Relaxed structures: amorphous Ge32Sn14As11Te43

A learned potential made each cell by melting and quenching, and DFT then relaxed it at 0 K.

A cell of the glass, with its volume free (As10Ge31Sn14Te42), relaxed in r2SCAN+rVV10:
97
Lattice="14.2194 0 0 0 14.2194 0 0 0 14.2194" pbc="T T T"
Te 0.406 6.546 0.016
Ge 1.386 0.544 0.211
Te 5.001 0.472 0.388
Ge 12.534 5.011 0.515
Sn 9.65 8.218 0.539
Sn 5.787 4.263 0.603
Ge 11.614 12.806 0.933
As 0.889 10.535 0.958
Te 2.66 3.694 1.455
Ge 12.923 2.834 1.617
Ge 8.073 11.939 1.626
Sn 7.155 1.684 2.079
Sn 4.116 12.428 2.187
Te 11.319 6.47 2.334
Te 10.246 10.565 2.349
Ge 13.551 11.933 2.275
Te 7.428 7.339 2.385
As 6.224 10.616 2.496
Te 1.038 13.946 2.817
Ge 8.938 5.091 2.915
Te 3.659 7.887 2.862
Ge 11.005 14.183 2.984
As 10.958 2.469 3.079
Ge 2.825 5.44 3.346
Sn 0.518 2.596 3.608
Te 8.459 13.705 3.608
Te 4.962 0.454 3.912
Ge 1.471 9.19 4.045
Te 0.343 5.611 4.211
Ge 13.67 11.321 4.695
Te 6.232 3.77 4.878
Te 3.22 11.179 4.865
Sn 8.264 8.589 4.978
Te 11.973 9.235 5.235
Te 12.336 2.78 5.292
Ge 3.711 4.177 5.342
As 2.481 1.965 5.441
Te 12.046 13.44 5.361
Te 9.503 5.88 5.579
Ge 10.191 11.356 5.629
Te 5.473 7.917 6.051
Sn 1.338 13.111 6.192
Te 9.051 1.515 6.628
Sn 6.093 0.52 6.744
Te 1.62 8.281 6.683
Te 6.787 11.747 6.707
Ge 1.087 5.69 6.792
Ge 7.313 5.142 6.882
Ge 4.615 10.262 6.949
Te 0.781 2.162 7.472
As 3.38 5.078 7.611
Sn 13.187 8.939 7.896
As 0.565 11.321 8.103
Te 13.113 5.771 8.194
As 7.886 3.238 8.397
Te 8.908 8.461 8.367
Te 10.703 11.855 8.408
Ge 6.472 7.124 8.452
Sn 3.567 2.466 8.61
Te 3.741 13.263 8.577
Ge 9.827 0.118 8.805
Ge 2.868 10.72 8.839
As 9.699 4.686 9.191
Ge 13.802 13.236 9.443
Sn 8.039 11.105 9.538
Te 11.861 1.435 9.877
Te 2.548 6.879 10.048
Te 7.563 14.089 10.115
Te 5.503 4.368 10.332
Ge 1.884 13.614 10.406
Te 5.706 9.672 10.61
Ge 14.165 6.301 10.674
Sn 8.452 6.512 10.874
Ge 10.222 3.181 11.004
Te 14.077 9.508 11.323
Ge 2.884 9.802 11.279
Te 2.628 1.703 11.457
Te 13.978 3.757 11.541
Te 11.293 7.071 11.474
Te 13.118 12.1 11.844
Ge 5.021 0.342 11.899
Ge 3.336 5.099 11.923
As 2.998 12.191 12.088
Te 9.29 10.83 12.341
As 5.945 2.727 12.366
Ge 11.643 4.66 12.441
Ge 8.39 2.631 12.53
Ge 7.328 8.819 12.678
Te 5.052 6.663 13.324
Ge 7.696 12.835 13.401
Ge 1.11 12.384 13.568
Te 8.609 4.948 13.762
Te 12.967 1.016 13.948
Te 9.277 0.782 14.13
Sn 13.038 8.97 14.063
Sn 3.029 8.61 14.186
Te 5.487 10.39 14.192

A cell of the glass, with its volume free (As12Ge33Sn14Te44), relaxed in r2SCAN+rVV10:
103
Lattice="14.6243 0 0 0 14.6243 0 0 0 14.6243" pbc="T T T"
As 2.634 5.179 0.124
Ge 8.164 6.88 0.113
Te 3.232 11.711 0.097
Te 6.024 2.843 0.162
Ge 4.114 14.248 0.366
Te 0.502 8.445 0.528
As 9.422 4.815 0.619
As 12.074 14.508 0.58
Ge 5.869 6.548 0.758
Sn 0.327 14.343 0.779
As 4.442 8.506 1.047
As 12.037 2.28 1.092
Ge 7.568 10.737 1.058
As 14.591 2.412 1.437
Te 8.511 0.825 1.772
Te 8.865 8.6 1.997
Sn 0.494 11.361 2.059
Te 2.922 2.258 2.277
Te 12.359 10.242 2.315
Ge 7.76 3.728 2.473
Ge 3.428 4.79 2.465
Te 12.478 5.472 2.628
Ge 11.014 14.185 2.898
Ge 5.811 5.466 2.955
Ge 14.477 7.161 2.984
Te 7.047 12.27 3.105
As 11.429 2.015 3.5
Ge 13.856 1.595 3.637
Te 13.669 13.572 3.845
Te 3.048 13.393 3.884
Te 6.042 1.657 3.968
Sn 4.724 10.651 3.974
Te 1.924 6 4.259
Sn 9.85 11.715 4.26
Te 5.409 7.535 4.605
Ge 3.398 1.293 4.835
Te 9.056 5.081 4.78
Te 1.155 10.266 4.75
Ge 11.499 5.99 4.999
Ge 14.193 8.237 5.252
Sn 8.134 7.785 5.557
Te 0.66 1.76 5.844
Te 11.57 8.512 5.884
Te 9.408 14.269 5.874
Ge 7.051 0.79 6.133
Sn 1.12 13.118 6.071
Ge 5.783 11.358 6.464
Sn 10.569 2.441 6.68
Sn 1.27 4.54 6.8
Te 4.276 4.114 6.912
Te 8.34 10.743 6.92
Te 12.095 11.957 6.91
Te 12.641 4.693 7.049
Ge 5.706 13.714 7.305
Te 7.677 2.938 7.542
Te 0.996 7.706 7.717
Ge 4.594 6.877 7.787
Ge 13.407 14.232 7.823
Te 3.375 14.568 7.924
Ge 9.789 12.81 8.229
Te 7.312 6.83 8.272
Te 4.548 10.124 8.455
Sn 0.839 10.903 8.802
Sn 12.907 7.202 8.852
Te 11.329 0.962 9.151
Ge 6.97 9.313 9.436
Ge 3.564 3.874 9.451
Te 7.1 13.795 9.547
Te 1.337 2.452 9.596
Te 12.746 10.18 9.838
Ge 7.647 1.847 10.031
Sn 12.934 3.324 10.01
Te 0.085 13.523 10.132
Ge 1.886 7.348 10.247
As 4.008 6.168 10.329
Te 5.104 2.396 11.025
Sn 4.322 14.113 10.955
Te 10.677 5.153 11.142
Ge 9.863 8.74 11.159
Te 2.118 9.804 11.253
Ge 12.432 12.643 11.339
As 8.062 4.887 11.396
Te 14.449 6.262 11.455
Te 5.751 8.241 11.717
Te 8.781 11.229 11.848
Ge 5.936 11.383 12.057
Ge 8.116 7.239 12.284
Te 9.516 1.44 12.437
Ge 1.47 2.938 12.388
Sn 13.975 9.306 12.359
Te 13.484 2.206 12.625
Te 2.131 0.324 13.042
Te 6.275 13.882 13.296
Te 11.336 8.394 13.446
As 13.611 11.804 13.401
Ge 8.264 3.535 13.492
As 4.878 5.005 13.72
Sn 12.012 4.684 13.941
As 2.762 7.573 14.096
Ge 5.458 10.336 14.314
Ge 9.369 11.866 14.325
Ge 9.74 14.346 14.407
Ge 11.65 10.836 14.518

A cell of the glass, with its volume free (As10Ge31Sn14Te42), relaxed in r2SCAN+rVV10:
97
Lattice="14.3747 0 0 0 14.3747 0 0 0 14.3747" pbc="T T T"
Te 6.594 8.746 0.032
Ge 8.934 3.972 0.17
Ge 1.989 7.007 0.212
Te 8.418 11.779 0.152
Te 10.15 6.531 0.35
Te 2.41 0.516 0.823
Ge 10.854 10.626 0.934
Sn 12.943 5.974 1.092
Te 6.256 4.876 1.614
Sn 13.942 0.408 1.84
Sn 5.212 14.104 1.795
Te 13.473 8.852 1.866
Ge 9.83 0.156 1.974
Te 11.209 2.329 2.795
Te 11.253 12.485 2.914
Ge 1.689 11.232 3.037
Te 3.614 7.806 3.164
Sn 10.304 9.034 3.208
Te 4.785 2.296 3.455
Sn 6.756 7.118 3.47
Te 0.282 4.514 3.556
Te 7.847 14.279 3.729
Te 9.806 6.237 3.76
Te 4.301 11.831 3.758
Ge 0.772 1.83 3.919
Te 0.214 13.16 4.192
Sn 3.24 5.15 4.444
As 13.844 8.523 4.488
Te 7.945 10.103 4.604
Sn 7.499 2.719 4.917
Ge 2.989 1.213 4.979
As 11.285 1.198 5.188
As 1.153 10.185 5.321
As 11.768 9.382 5.428
Sn 9.515 12.508 5.467
Ge 2.971 8.592 5.592
Sn 13.672 5.969 5.813
Ge 4.046 13.46 5.757
Te 5.9 5.573 5.917
Ge 13.723 1.48 5.965
Ge 10.812 7.111 6.234
Ge 8.671 8.536 6.68
As 4.79 9.683 6.809
As 6.342 13.29 6.785
Te 2.069 6.45 6.888
Te 2.677 2.666 7.143
Ge 10.91 2.761 7.058
Ge 6.355 7.828 7.24
As 6.727 1.281 7.264
Te 12.732 11.944 7.402
Te 9.005 4.354 7.515
Te 2.237 12.582 7.624
Te 13.318 3.555 7.651
Ge 14.313 14.047 7.696
Sn 0.219 9.2 8.298
Te 10.572 0.537 8.44
Ge 4.63 1.635 8.469
Te 8.897 10.459 8.464
Te 12.2 7.582 9.066
Ge 5.889 12.157 9.052
Ge 4.377 9.637 9.405
Sn 8.296 1.898 9.509
As 3.916 13.869 9.575
Te 6.247 7.66 9.911
Ge 10.901 9.686 10.01
Ge 12.252 11.768 10.003
Ge 3.791 5.957 10.128
Te 14.2 0.729 10.192
Te 1.382 4.36 10.194
Te 2.207 8.127 10.297
Te 5.239 3.188 10.497
Ge 11.301 5.019 10.458
Te 7.791 13.385 10.605
Te 0.242 10.926 10.727
Ge 2.201 0.138 11.324
Ge 2.843 2.606 11.529
Sn 11.682 13.993 11.543
Ge 13.594 4.721 11.692
Sn 5.571 0.196 11.997
Ge 10.116 6.661 12.11
Te 7.821 5.057 12.234
As 10.226 9.111 12.272
Ge 7.868 10.177 12.293
Sn 4.382 9.61 12.369
Te 10.754 2.849 12.548
As 3.738 6.006 12.836
Te 14.117 6.974 12.916
Ge 13.809 10.084 13.255
Ge 2.05 12.919 13.389
Te 4.792 12.254 13.524
Te 13.348 2.885 13.608
Ge 6.01 6.28 13.821
Te 13.192 12.735 13.803
Ge 9.351 14.279 13.832
Te 3.139 3.605 13.929
Te 7.109 1.441 14.147
Te 2.098 9.744 14.228

A cell of the glass, with its volume free (As12Ge33Sn14Te44), relaxed in r2SCAN+rVV10:
103
Lattice="14.578 0 0 0 14.578 0 0 0 14.578" pbc="T T T"
Te 9.298 2.072 0.045
Ge 1.232 6.806 0.095
Ge 13.254 9.984 0.368
Ge 0.552 13.888 0.448
Te 3.957 13.217 0.461
Ge 7.872 9.358 0.634
Sn 6.52 0.106 0.94
Ge 7.325 4.866 1.236
Te 12.76 0.34 1.496
Ge 4.546 10.674 1.526
Te 10.951 11.153 1.469
Te 6.177 7.339 1.717
Te 1.824 1.505 1.939
Ge 11.657 3.929 1.934
Te 11.928 6.758 2.141
Te 0.575 11.707 2.239
Te 7.024 11.509 2.261
Te 4.599 4.131 2.436
Te 1.848 7.099 2.627
As 1.742 4.333 2.914
Ge 3.619 14.454 2.854
Ge 12.719 12.625 3.053
Ge 5.326 1.77 3.497
Te 9.351 0.074 3.696
Te 13.582 3.584 3.85
Te 8.556 4.44 3.781
Sn 14.447 0.741 4.017
Te 9.086 8.281 4
Ge 3.807 12.318 4.208
Ge 4.645 6.179 4.335
Ge 7.699 1.982 4.455
Sn 13.709 6.781 4.583
Sn 1.723 9.928 4.6
Sn 10.398 10.819 4.68
Te 13.231 9.725 5.106
Sn 7.312 11.026 5.131
Ge 2.737 4.567 5.245
Te 4.923 9.44 5.532
Ge 6.599 5.11 5.637
Te 3.739 2.054 5.692
Te 5.708 13.458 5.741
Ge 10.342 0.448 6.108
Te 1.833 12.463 6.095
As 10.94 2.901 6.257
Ge 9.583 7.599 6.44
As 0.666 4.573 6.723
Te 11.681 6.082 6.677
As 0.611 2.111 6.874
Te 12.555 13.902 6.934
Ge 7.537 2.04 7.015
Te 1.393 8.148 7.067
As 7.47 6.684 7.317
Ge 12.849 1.913 7.576
Sn 5.408 3.5 7.625
Sn 4.249 11.508 7.579
Te 9.934 9.919 7.763
Te 8.428 14.247 7.829
As 3.517 6.877 8.008
Sn 12.935 8.876 8.072
As 9.452 3.073 8.218
Ge 1.753 5.363 8.801
As 13.931 11.44 8.805
Ge 7.393 9.292 8.882
As 3.329 14.056 8.929
Ge 1.568 1.341 9.049
Ge 8.646 5.301 8.98
As 1.558 10.572 9.297
Te 6.714 11.639 9.909
Te 5.338 0.693 10.07
Te 12.648 2.632 10.081
Sn 9.951 1.037 10.167
Te 2.876 3.395 10.151
Te 10.48 6.658 10.281
Te 4.172 7.953 10.304
As 10.874 12.849 10.302
Te 0.073 6.606 10.471
Sn 14.274 0.048 10.6
Ge 12.456 10.829 10.765
Te 6.982 4.578 10.931
Te 2.314 12.61 10.944
Ge 8.453 8.249 10.981
Ge 1.713 8.652 10.979
Ge 8.765 12.11 11.446
Ge 0.752 3.891 11.96
Sn 7.668 1.186 12.337
Ge 12.095 13.818 12.26
Ge 3.841 0.318 12.497
Sn 10.185 4.091 12.489
Ge 7.21 6.719 12.529
Te 9.67 9.938 12.569
Te 1.144 1.264 12.849
Te 12.495 8.158 12.852
Te 13.817 11.89 13.039
As 7.904 13.258 13.447
Te 1.829 9.147 13.578
Te 5.722 10.012 13.619
Te 5.276 2.227 13.83
Te 2.561 4.798 13.761
Ge 4.979 7.357 13.775
Te 12.896 3.904 13.963
Te 9.237 6.235 14.238
Sn 10.36 13.842 14.411
Ge 13.364 6.425 14.53

A cell of the glass, with its volume free (As10Ge31Sn14Te42), relaxed in r2SCAN+rVV10:
97
Lattice="14.315 0 0 0 14.315 0 0 0 14.315" pbc="T T T"
Ge 7.004 3.289 0.088
Ge 10.533 12.129 0.143
Sn 3.345 0.927 0.244
Te 10.025 8.81 0.205
Te 10.355 0.518 0.363
Te 3.186 11.679 0.722
Te 7.499 11.77 0.927
Sn 0.005 9.651 1.026
Ge 7.476 0.999 1.205
As 0.443 2.712 1.195
As 7.561 5.527 1.208
Ge 0.419 5.184 1.55
Ge 4.137 5.491 1.554
Te 12.771 7.045 1.627
Sn 7.356 8.967 1.855
Ge 5.32 12.286 2.202
Ge 13.886 13.891 2.335
Sn 2.99 9.039 2.407
Te 12.359 11.759 2.477
As 12.812 1.92 2.564
Te 5.072 0.557 2.679
As 9.441 4.834 2.668
As 2.244 5.873 3.063
Sn 10.558 0.129 3.342
Ge 1.817 1.996 3.331
As 5.54 4.429 3.266
Te 8.557 2.44 3.436
As 1.707 13.748 3.499
Te 9.446 8.64 3.983
Te 5.171 10.352 3.984
Ge 3.26 3.877 4.277
Ge 8.458 6.273 4.48
Te 1.185 10.163 4.541
Te 7.999 13.359 4.464
As 6.006 6.484 4.556
Te 14.033 2.651 4.783
Sn 13.923 7.545 4.89
Ge 0.436 12.737 5.587
Te 11.754 4.859 5.723
Te 10.872 11.244 5.855
Ge 4.739 13.44 5.94
Ge 3.283 8.82 6.044
Ge 8.151 1.208 6.06
Sn 7.978 10.505 6.134
Ge 12.335 9.116 6.545
Ge 9.611 5.954 6.628
Te 5.547 1.672 6.712
Sn 3.164 4.742 6.927
Ge 5.799 5.454 6.872
Te 12.397 0.125 6.972
As 2.458 12.991 7.111
Te 1.368 7.203 7.248
Ge 3.474 10.808 7.648
Ge 10.364 2.127 7.655
Te 1.64 2.376 7.729
Ge 10.556 7.905 7.783
Te 5.366 7.787 8.04
Te 5.773 12.069 8.089
Te 8.182 4.362 8.153
Sn 13.446 4.879 8.177
Ge 11.737 12.158 8.153
Te 13.665 10.364 8.507
Te 8.758 9.408 8.797
Te 8.685 0.343 8.956
Ge 13.832 0.779 9.275
Sn 3.102 0.197 9.37
Te 12.106 2.847 9.846
Te 11.843 6.743 9.773
Te 4.184 4.308 9.944
Sn 5.861 1.643 9.954
Ge 1.481 3.865 10.071
Ge 3.254 10.147 10.073
Ge 10.39 13.041 10.095
Ge 4.788 6.91 10.642
Ge 9.666 4.831 10.727
Te 2.089 7.848 10.757
As 12.353 14 11.202
Te 2.096 12.182 11.285
Sn 10.265 9.185 11.521
Te 5.537 10.098 11.461
Te 1.603 1.697 11.628
Te 8.063 6.96 11.565
Te 8.953 11.859 11.917
Te 7.899 2.809 11.984
Te 13.559 9.98 12.474
Ge 4.345 12.065 12.685
Te 5.623 0.049 12.801
Sn 13.046 1.81 12.989
Sn 12.71 6.829 12.994
Ge 12.566 12.331 12.996
Te 1.115 5.5 13.313
Te 10.986 4.463 13.415
Ge 2.102 8.051 13.506
Te 4.345 3.669 13.917
Ge 9.169 6.357 13.852
Te 0.206 13.765 14.081
Te 4.714 7.572 14.301

A cell of the glass, with its volume free (As12Ge33Sn14Te44), relaxed in r2SCAN+rVV10:
103
Lattice="14.5941 0 0 0 14.5941 0 0 0 14.5941" pbc="T T T"
Sn 13.456 3.052 0.008
Sn 7.489 2.868 0.245
As 10.986 3.953 0.181
Ge 4.87 5.583 0.243
Sn 11.056 7.148 0.297
Te 0.522 12.179 0.42
Te 10.21 12.565 0.72
Te 4.853 12.969 0.749
Ge 11.61 0.165 0.793
As 2.11 1.408 0.952
Te 12.997 9.376 0.964
Te 7.328 5.86 1.156
As 10.055 2.029 1.434
Ge 2.455 13.607 1.511
Te 14.04 5.928 2.047
Te 2.445 9.346 2.005
As 14.555 1.841 2.144
As 3.376 5.056 2.113
As 5.655 1.919 2.198
Ge 13.344 14.257 2.558
Te 7.263 9.374 2.799
Ge 3.516 7.276 3.221
Sn 14.449 11.661 3.232
Te 10.489 6.57 3.412
As 5.002 3.899 3.546
Ge 12.792 7.965 3.453
Sn 5.068 11.53 3.63
Te 7.64 13.2 3.572
Ge 10.96 2.771 3.675
Ge 7.159 5.311 3.846
Sn 0.77 4.101 3.9
As 5.841 7.579 4.077
Te 10.887 10.654 4.061
Te 2.342 13.135 4.078
Ge 6.895 1.068 4.173
Sn 3.153 1.899 4.423
Te 11.565 0.251 4.46
Ge 9.256 8.648 4.489
Te 8.703 2.714 5.143
As 0.93 8.965 5.282
Te 2.295 6.725 5.52
Te 13.077 4 5.933
Ge 8.366 11.736 5.864
Ge 13.421 7.888 6.083
Te 5.182 0.776 6.158
Ge 12.209 10.113 6.28
Ge 6.134 8.424 6.373
Te 13.586 12.34 6.425
Te 5.704 11.027 6.618
Ge 2.194 3.006 6.881
Te 5.833 4.706 6.992
Ge 8.575 8.592 6.958
Te 1.058 0.581 7.087
Sn 12.74 1.284 7.063
Te 2.078 10.466 7.172
Te 8.787 13.996 7.259
Te 9.586 6.106 7.597
Ge 4.79 7.071 7.935
Ge 0.249 4.326 7.959
Ge 4.204 3.155 8.342
Ge 14.052 6.7 8.296
Te 10.782 10.574 8.424
Sn 11.738 13.358 8.757
Ge 3.118 8.73 8.91
Sn 14.171 10.309 8.851
Te 9.202 2.626 9.343
Ge 11.718 6.438 9.319
Te 3.64 13.013 9.26
Ge 7.765 5.102 9.533
Ge 7.606 13.11 9.477
Sn 7.785 9.881 9.594
Ge 1.446 14.552 9.817
Te 13.753 2.932 9.941
Te 6.177 7.505 10.107
Ge 7.406 0.952 10.202
Te 3.34 4.994 10.168
As 5.061 1.832 10.27
Te 1.05 7.793 10.269
Ge 3.78 10.624 10.503
Te 14.194 12.676 10.552
As 11.811 8.493 10.761
Ge 11.406 4.714 11.197
Te 9.809 12.748 11.177
As 5.561 4.018 11.256
Ge 9.395 8.395 11.337
Ge 1.621 2.709 11.37
Te 8.981 5.856 11.991
Te 6.01 10.893 11.952
Te 12.92 6.673 12.411
Sn 4.318 13.544 12.439
Ge 10.289 2.757 12.613
Te 2.321 10.784 12.703
Te 7.115 0.447 12.884
Te 12.423 0.874 12.955
Te 1.524 0.47 13.116
Te 3.946 7.271 13.167
Sn 11.641 10.993 13.285
Ge 8.166 12.541 13.281
Te 0.962 4.433 13.433
Te 4.651 3.235 13.652
Te 9.24 9.368 13.797
Ge 4.406 9.837 14.298
Sn 0.819 7.757 14.581
